Relaxed structures from a DFT study of interstitial O at the 1/2⟨110⟩ edge dislocation in Cu (Fm-3m)

They can include metastable forms and reference structures, such as a clean host or a free molecule. Learned potentials proposed many of the starting structures, and made any amorphous part.

The defect in the perfect supercell (Cu288O), relaxed in PBEsol with the first 44 atoms held:
289
Lattice="20.1574 0 0 10.0787 18.5157 0 0 0 8.7284" pbc="T T T"
Cu 7.559 6.172 0
Cu 10.079 6.172 0
Cu 17.638 12.344 0
Cu 20.157 12.344 0
Cu 8.819 2.057 0.727
Cu 13.858 8.229 0.727
Cu 23.937 8.229 0.727
Cu 18.898 14.401 0.727
Cu 7.559 4.115 1.455
Cu 10.079 4.115 1.455
Cu 17.638 10.287 1.455
Cu 20.157 10.287 1.455
Cu 8.819 0 2.182
Cu 6.299 6.172 2.182
Cu 8.819 6.172 2.182
Cu 11.339 6.172 2.182
Cu 18.898 12.344 2.182
Cu 8.819 4.115 3.637
Cu 16.378 10.287 3.637
Cu 18.898 10.287 3.637
Cu 21.417 10.287 3.637
Cu 18.898 16.458 3.637
Cu 7.559 6.172 4.364
Cu 10.079 6.172 4.364
Cu 17.638 12.344 4.364
Cu 20.157 12.344 4.364
Cu 8.819 2.057 5.092
Cu 13.858 8.229 5.092
Cu 23.937 8.229 5.092
Cu 18.898 14.401 5.092
Cu 7.559 4.115 5.819
Cu 10.079 4.115 5.819
Cu 17.638 10.287 5.819
Cu 20.157 10.287 5.819
Cu 8.819 0 6.546
Cu 6.299 6.172 6.546
Cu 8.819 6.172 6.546
Cu 11.339 6.172 6.546
Cu 18.898 12.344 6.546
Cu 8.819 4.115 8.001
Cu 16.378 10.287 8.001
Cu 18.898 10.287 8.001
Cu 21.417 10.287 8.001
Cu 18.898 16.458 8.001
Cu 2.562 0.004 0.001
Cu 5.057 0.003 0
Cu 7.563 0 0
Cu 10.072 0 0.001
Cu 12.578 0.001 0
Cu 15.07 0.002 0
Cu 5.038 6.17 -0.001
Cu 12.598 6.171 0
Cu 7.556 12.321 0.007
Cu 10.084 12.322 0.006
Cu 12.608 12.331 0
Cu 25.188 12.329 0.001
Cu 1.282 2.095 0.73
Cu 3.795 2.066 0.731
Cu 6.306 2.06 0.731
Cu 11.331 2.06 0.731
Cu 13.84 2.064 0.731
Cu 16.352 2.092 0.732
Cu 18.895 2.099 0.717
Cu 6.298 8.223 0.73
Cu 8.819 8.223 0.731
Cu 11.339 8.223 0.73
Cu 16.377 8.236 0.725
Cu 18.898 8.236 0.724
Cu 21.418 8.236 0.724
Cu 8.821 14.361 0.737
Cu 11.364 14.368 0.724
Cu 13.876 14.395 0.724
Cu 16.386 14.399 0.724
Cu 21.411 14.399 0.724
Cu 23.922 14.393 0.724
Cu 26.434 14.364 0.725
O 28.972 17.487 0.728
Cu 17.633 4.138 1.449
Cu 20.161 4.139 1.448
Cu 2.529 4.13 1.453
Cu 5.045 4.12 1.457
Cu 12.593 4.118 1.458
Cu 15.109 4.128 1.455
Cu 7.558 10.273 1.461
Cu 10.079 10.274 1.461
Cu 12.6 10.281 1.457
Cu 15.118 10.288 1.454
Cu 22.678 10.288 1.456
Cu 25.196 10.28 1.457
Cu 10.209 16.361 1.521
Cu 27.589 16.352 1.523
Cu 12.646 16.457 1.456
Cu 15.138 16.458 1.455
Cu 17.644 16.459 1.454
Cu 20.153 16.458 1.455
Cu 22.66 16.456 1.455
Cu 25.154 16.455 1.455
Cu 1.293 0.016 2.194
Cu 3.801 0.007 2.186
Cu 6.309 0.002 2.183
Cu 11.329 0.002 2.183
Cu 13.835 0.004 2.186
Cu 16.343 0.012 2.195
Cu 3.783 6.177 2.183
Cu 13.855 6.177 2.183
Cu 16.375 6.184 2.178
Cu 18.897 6.186 2.175
Cu 21.419 6.185 2.178
Cu 8.819 12.323 2.195
Cu 11.341 12.33 2.189
Cu 13.86 12.343 2.18
Cu 16.38 12.344 2.181
Cu 21.417 12.343 2.181
Cu 23.936 12.342 2.181
Cu 26.454 12.328 2.19
Cu 18.895 0.112 2.316
Cu 2.535 2.07 2.91
Cu 5.048 2.062 2.914
Cu 7.561 2.059 2.912
Cu 10.074 2.059 2.912
Cu 12.587 2.061 2.914
Cu 15.1 2.069 2.911
Cu 17.614 2.098 2.912
Cu 20.177 2.098 2.911
Cu 5.04 8.23 2.912
Cu 7.559 8.225 2.914
Cu 10.078 8.225 2.914
Cu 12.597 8.23 2.912
Cu 15.116 8.233 2.909
Cu 17.638 8.236 2.907
Cu 20.158 8.236 2.906
Cu 22.679 8.233 2.909
Cu 10.083 14.374 2.937
Cu 12.608 14.397 2.909
Cu 15.124 14.401 2.907
Cu 17.641 14.401 2.908
Cu 20.156 14.4 2.907
Cu 22.672 14.399 2.907
Cu 25.188 14.396 2.91
Cu 27.712 14.368 2.939
Cu 3.785 4.12 3.639
Cu 6.302 4.117 3.638
Cu 11.335 4.116 3.639
Cu 13.852 4.119 3.64
Cu 16.369 4.133 3.635
Cu 18.897 4.137 3.629
Cu 21.425 4.133 3.633
Cu 6.299 10.28 3.643
Cu 8.819 10.279 3.646
Cu 11.338 10.28 3.643
Cu 13.859 10.287 3.637
Cu 23.937 10.286 3.637
Cu 13.881 16.459 3.64
Cu 16.389 16.459 3.637
Cu 21.408 16.458 3.636
Cu 23.918 16.458 3.639
Cu 11.371 16.456 3.66
Cu 26.427 16.455 3.659
Cu 28.977 16.452 3.657
Cu 0.023 0.008 4.381
Cu 2.543 0.007 4.364
Cu 5.054 0.003 4.365
Cu 7.563 0.001 4.365
Cu 10.073 0.001 4.364
Cu 12.583 0.001 4.365
Cu 15.094 0.004 4.364
Cu 17.613 0.008 4.383
Cu 5.041 6.173 4.365
Cu 12.596 6.173 4.365
Cu 15.115 6.178 4.363
Cu 17.636 6.185 4.358
Cu 20.158 6.185 4.357
Cu 22.679 6.178 4.363
Cu 7.558 12.331 4.38
Cu 10.08 12.333 4.379
Cu 12.602 12.34 4.364
Cu 15.121 12.343 4.362
Cu 22.675 12.342 4.362
Cu 25.193 12.338 4.364
Cu 1.274 2.072 5.084
Cu 3.788 2.062 5.095
Cu 6.303 2.06 5.096
Cu 11.333 2.058 5.095
Cu 13.848 2.061 5.095
Cu 16.362 2.071 5.085
Cu 18.896 2.069 5.074
Cu 6.299 8.225 5.095
Cu 8.819 8.224 5.095
Cu 11.339 8.225 5.094
Cu 16.377 8.234 5.089
Cu 18.897 8.235 5.088
Cu 21.417 8.234 5.088
Cu 8.821 14.39 5.109
Cu 11.354 14.388 5.098
Cu 13.868 14.399 5.089
Cu 16.383 14.4 5.088
Cu 21.414 14.399 5.088
Cu 23.929 14.397 5.089
Cu 26.443 14.387 5.1
Cu 2.523 4.121 5.819
Cu 5.042 4.117 5.821
Cu 12.595 4.116 5.822
Cu 15.114 4.12 5.819
Cu 17.636 4.127 5.804
Cu 20.159 4.128 5.804
Cu 7.559 10.274 5.825
Cu 10.081 10.274 5.824
Cu 12.602 10.281 5.82
Cu 15.12 10.287 5.818
Cu 22.675 10.286 5.818
Cu 25.195 10.281 5.82
Cu 10.102 16.451 5.8
Cu 12.622 16.455 5.82
Cu 15.134 16.457 5.818
Cu 17.643 16.457 5.819
Cu 20.154 16.458 5.818
Cu 22.662 16.456 5.818
Cu 25.173 16.452 5.82
Cu 27.693 16.451 5.803
Cu 1.289 0.005 6.525
Cu 3.799 0.001 6.544
Cu 6.309 0.001 6.548
Cu 11.327 0 6.546
Cu 13.835 0 6.544
Cu 16.345 0.003 6.524
Cu 18.897 0.008 6.527
Cu 3.78 6.172 6.546
Cu 13.858 6.172 6.546
Cu 16.378 6.179 6.54
Cu 18.898 6.181 6.537
Cu 21.417 6.179 6.54
Cu 11.348 12.326 6.548
Cu 13.865 12.34 6.543
Cu 16.382 12.342 6.544
Cu 21.414 12.342 6.545
Cu 23.931 12.338 6.544
Cu 8.82 12.323 6.554
Cu 26.449 12.326 6.55
Cu 17.633 2.086 7.246
Cu 20.161 2.09 7.245
Cu 2.528 2.063 7.274
Cu 5.044 2.059 7.277
Cu 7.56 2.058 7.276
Cu 10.076 2.058 7.275
Cu 12.592 2.058 7.277
Cu 15.108 2.062 7.275
Cu 5.037 8.225 7.274
Cu 7.558 8.223 7.277
Cu 10.079 8.223 7.276
Cu 12.6 8.226 7.274
Cu 15.12 8.229 7.271
Cu 17.639 8.234 7.269
Cu 20.158 8.234 7.269
Cu 22.676 8.229 7.271
Cu 10.102 14.361 7.271
Cu 12.616 14.39 7.273
Cu 15.129 14.398 7.269
Cu 17.642 14.4 7.272
Cu 20.156 14.399 7.271
Cu 22.669 14.396 7.269
Cu 25.181 14.388 7.274
Cu 27.697 14.362 7.273
Cu 28.98 16.348 7.867
Cu 3.781 4.116 8.002
Cu 6.3 4.115 8.002
Cu 11.337 4.115 8.002
Cu 13.856 4.116 8.003
Cu 16.375 4.13 7.994
Cu 18.897 4.136 7.989
Cu 21.419 4.131 7.993
Cu 6.297 10.274 8.005
Cu 8.819 10.274 8.008
Cu 11.341 10.275 8.005
Cu 13.862 10.282 8
Cu 23.934 10.282 8
Cu 11.372 16.446 7.989
Cu 26.424 16.444 7.99
Cu 13.881 16.456 7.998
Cu 16.388 16.457 8.001
Cu 21.407 16.456 8
Cu 23.915 16.452 7.998
Cu 0.124 0.104 8.663
Cu 17.505 0.1 8.662
Cu 15.117 6.178 8.726
Cu 17.637 6.185 8.722
Cu 20.159 6.186 8.722
Cu 22.678 6.179 8.726
Cu 15.123 12.341 8.725
Cu 22.672 12.339 8.726

The defect in the perfect supercell (Cu288O), relaxed in PBEsol with the first 48 atoms held:
289
Lattice="20.1574 0 0 10.0787 18.5157 0 0 0 8.7284" pbc="T T T"
Cu 10.079 0 0
Cu 7.559 6.172 0
Cu 10.079 6.172 0
Cu 12.598 6.172 0
Cu 20.157 12.344 0
Cu 16.378 8.229 0.727
Cu 23.937 8.229 0.727
Cu 10.079 4.115 1.455
Cu 17.638 10.287 1.455
Cu 20.157 10.287 1.455
Cu 22.677 10.287 1.455
Cu 20.157 16.458 1.455
Cu 8.819 6.172 2.182
Cu 11.339 6.172 2.182
Cu 10.079 2.057 2.91
Cu 5.039 8.229 2.91
Cu 15.118 8.229 2.91
Cu 17.638 8.229 2.91
Cu 22.677 8.229 2.91
Cu 20.157 14.401 2.91
Cu 8.819 4.115 3.637
Cu 11.339 4.115 3.637
Cu 18.898 10.287 3.637
Cu 21.417 10.287 3.637
Cu 10.079 0 4.364
Cu 7.559 6.172 4.364
Cu 10.079 6.172 4.364
Cu 12.598 6.172 4.364
Cu 20.157 12.344 4.364
Cu 16.378 8.229 5.092
Cu 23.937 8.229 5.092
Cu 10.079 4.115 5.819
Cu 17.638 10.287 5.819
Cu 20.157 10.287 5.819
Cu 22.677 10.287 5.819
Cu 20.157 16.458 5.819
Cu 8.819 6.172 6.546
Cu 11.339 6.172 6.546
Cu 10.079 2.057 7.274
Cu 5.039 8.229 7.274
Cu 15.118 8.229 7.274
Cu 17.638 8.229 7.274
Cu 22.677 8.229 7.274
Cu 20.157 14.401 7.274
Cu 8.819 4.115 8.001
Cu 11.339 4.115 8.001
Cu 18.898 10.287 8.001
Cu 21.417 10.287 8.001
Cu 5.063 0.009 0.005
Cu 7.57 0.006 0.004
Cu 12.587 0.004 0.005
Cu 15.093 0.007 0.004
Cu 17.601 0.021 -0.001
Cu 5.04 6.173 0
Cu 15.116 6.172 0.001
Cu 7.552 12.321 0.013
Cu 10.079 12.328 0.02
Cu 12.607 12.322 0.012
Cu 15.122 12.342 0.001
Cu 25.194 12.341 0.001
O 10.07 16.979 0.009
Cu 1.298 2.143 0.742
Cu 3.796 2.072 0.731
Cu 6.307 2.062 0.731
Cu 8.822 2.06 0.729
Cu 11.335 2.06 0.729
Cu 13.849 2.061 0.731
Cu 16.359 2.069 0.732
Cu 18.858 2.14 0.743
Cu 6.298 8.226 0.731
Cu 8.818 8.223 0.734
Cu 11.339 8.223 0.734
Cu 13.859 8.226 0.731
Cu 18.897 8.238 0.725
Cu 21.418 8.239 0.726
Cu 13.87 14.4 0.731
Cu 16.387 14.401 0.723
Cu 18.902 14.4 0.726
Cu 21.415 14.4 0.726
Cu 23.929 14.401 0.723
Cu 26.447 14.398 0.73
Cu 8.801 14.361 0.755
Cu 11.359 14.362 0.753
Cu 2.536 4.147 1.458
Cu 5.049 4.12 1.457
Cu 7.563 4.116 1.456
Cu 12.595 4.116 1.455
Cu 15.109 4.12 1.458
Cu 17.621 4.147 1.459
Cu 20.157 4.154 1.451
Cu 7.558 10.277 1.464
Cu 10.079 10.274 1.468
Cu 12.6 10.278 1.465
Cu 15.119 10.286 1.457
Cu 25.196 10.285 1.457
Cu 12.637 16.453 1.476
Cu 15.147 16.462 1.456
Cu 17.651 16.461 1.456
Cu 22.663 16.459 1.455
Cu 25.167 16.46 1.456
Cu 27.68 16.451 1.475
Cu 10.082 16.351 1.742
Cu 1.275 0.024 2.204
Cu 3.789 0.006 2.179
Cu 6.308 0.005 2.187
Cu 8.822 0.002 2.185
Cu 11.335 0.002 2.184
Cu 13.848 0.003 2.187
Cu 16.366 0.002 2.179
Cu 18.88 0.023 2.204
Cu 3.787 6.181 2.185
Cu 6.302 6.172 2.184
Cu 13.854 6.172 2.184
Cu 16.369 6.181 2.186
Cu 18.894 6.189 2.178
Cu 21.42 6.189 2.178
Cu 8.816 12.322 2.204
Cu 11.341 12.323 2.205
Cu 13.86 12.344 2.189
Cu 16.382 12.342 2.179
Cu 18.9 12.343 2.18
Cu 21.416 12.342 2.18
Cu 23.934 12.341 2.179
Cu 26.455 12.342 2.188
Cu 2.534 2.073 2.912
Cu 5.048 2.062 2.915
Cu 7.563 2.06 2.913
Cu 12.593 2.059 2.912
Cu 15.108 2.06 2.915
Cu 17.622 2.071 2.912
Cu 20.156 2.069 2.897
Cu 7.559 8.226 2.914
Cu 10.079 8.223 2.916
Cu 12.599 8.226 2.915
Cu 20.157 8.238 2.906
Cu 12.602 14.4 2.926
Cu 15.131 14.397 2.903
Cu 17.645 14.399 2.905
Cu 22.671 14.397 2.904
Cu 25.186 14.396 2.903
Cu 27.714 14.396 2.925
Cu 10.079 14.335 2.987
Cu 3.787 4.121 3.641
Cu 6.303 4.117 3.64
Cu 13.854 4.116 3.64
Cu 16.37 4.12 3.641
Cu 18.894 4.125 3.624
Cu 21.419 4.124 3.624
Cu 6.298 10.284 3.641
Cu 8.819 10.275 3.649
Cu 11.34 10.274 3.65
Cu 13.86 10.284 3.643
Cu 16.381 10.284 3.636
Cu 23.934 10.283 3.635
Cu 13.895 16.459 3.63
Cu 16.398 16.459 3.634
Cu 18.904 16.459 3.636
Cu 21.41 16.458 3.635
Cu 23.917 16.456 3.632
Cu 26.419 16.456 3.628
Cu 11.383 16.454 3.711
Cu 28.933 16.451 3.709
Cu 2.54 0.01 4.363
Cu 5.051 0.003 4.366
Cu 7.565 0.002 4.368
Cu 12.592 0.002 4.367
Cu 15.104 0 4.365
Cu 17.616 0.007 4.362
Cu 5.041 6.173 4.366
Cu 15.116 6.172 4.366
Cu 17.636 6.174 4.361
Cu 20.157 6.185 4.351
Cu 22.677 6.173 4.361
Cu 7.556 12.336 4.377
Cu 10.08 12.316 4.401
Cu 12.602 12.338 4.377
Cu 15.129 12.336 4.36
Cu 17.644 12.34 4.36
Cu 22.672 12.34 4.359
Cu 25.187 12.334 4.36
Cu 10.077 18.512 4.365
Cu 1.262 2.069 5.074
Cu 3.785 2.061 5.096
Cu 6.303 2.06 5.096
Cu 8.82 2.059 5.094
Cu 11.336 2.058 5.093
Cu 13.853 2.059 5.095
Cu 16.372 2.059 5.095
Cu 18.894 2.067 5.072
Cu 6.299 8.225 5.093
Cu 8.819 8.222 5.097
Cu 11.339 8.221 5.097
Cu 13.859 8.224 5.093
Cu 18.897 8.235 5.088
Cu 21.418 8.234 5.088
Cu 8.806 14.384 5.133
Cu 11.353 14.385 5.133
Cu 13.887 14.386 5.082
Cu 16.395 14.395 5.084
Cu 18.904 14.399 5.089
Cu 21.412 14.398 5.088
Cu 23.92 14.393 5.083
Cu 26.428 14.384 5.081
Cu 2.519 4.119 5.815
Cu 5.041 4.116 5.822
Cu 7.561 4.116 5.82
Cu 12.596 4.115 5.82
Cu 15.116 4.114 5.821
Cu 17.639 4.118 5.815
Cu 20.157 4.145 5.793
Cu 7.558 10.273 5.825
Cu 10.08 10.267 5.834
Cu 12.601 10.273 5.824
Cu 15.124 10.277 5.818
Cu 25.191 10.276 5.817
Cu 10.079 16.443 5.826
Cu 12.673 16.45 5.788
Cu 27.638 16.447 5.783
Cu 15.159 16.455 5.81
Cu 17.654 16.457 5.816
Cu 22.658 16.457 5.814
Cu 25.152 16.452 5.809
Cu 1.278 0.018 6.521
Cu 3.795 0.001 6.55
Cu 6.308 0.003 6.55
Cu 8.821 0.002 6.548
Cu 11.334 0.001 6.548
Cu 13.847 0.001 6.549
Cu 16.361 -0.001 6.55
Cu 18.876 0.015 6.52
Cu 3.779 6.172 6.545
Cu 6.298 6.17 6.547
Cu 13.859 6.17 6.547
Cu 16.378 6.172 6.545
Cu 18.897 6.186 6.536
Cu 21.418 6.186 6.537
Cu 13.879 12.318 6.541
Cu 16.389 12.337 6.542
Cu 18.901 12.342 6.545
Cu 21.414 12.341 6.545
Cu 23.926 12.336 6.543
Cu 26.435 12.315 6.542
Cu 8.813 12.314 6.564
Cu 11.346 12.314 6.564
Cu 20.157 2.138 7.225
Cu 2.518 2.067 7.272
Cu 5.042 2.061 7.276
Cu 7.561 2.06 7.276
Cu 12.595 2.059 7.275
Cu 15.114 2.059 7.276
Cu 17.638 2.065 7.273
Cu 7.559 8.223 7.278
Cu 10.078 8.22 7.281
Cu 12.599 8.223 7.277
Cu 20.158 8.238 7.269
Cu 12.658 14.332 7.264
Cu 27.657 14.326 7.263
Cu 10.081 14.357 7.283
Cu 15.152 14.389 7.266
Cu 17.651 14.397 7.27
Cu 22.662 14.396 7.269
Cu 25.164 14.386 7.265
Cu 11.585 16.355 7.886
Cu 28.722 16.35 7.881
Cu 3.781 4.119 8.001
Cu 6.301 4.116 8.003
Cu 13.856 4.115 8.002
Cu 16.376 4.119 8.001
Cu 18.893 4.151 7.991
Cu 21.422 4.152 7.99
Cu 6.297 10.277 8.007
Cu 8.819 10.271 8.014
Cu 11.339 10.271 8.014
Cu 13.861 10.277 8.006
Cu 16.379 10.286 8.002
Cu 23.937 10.286 8.002
Cu 13.954 16.454 8.001
Cu 16.416 16.459 7.999
Cu 18.906 16.459 8.001
Cu 21.405 16.459 8.001
Cu 23.896 16.457 7.999
Cu 26.357 16.45 7.999
Cu 2.555 0.023 8.727
Cu 20.16 0.307 8.723
Cu 17.634 6.184 8.726
Cu 20.157 6.194 8.722
Cu 22.679 6.185 8.726
Cu 17.64 12.343 8.727
Cu 22.675 12.343 8.727
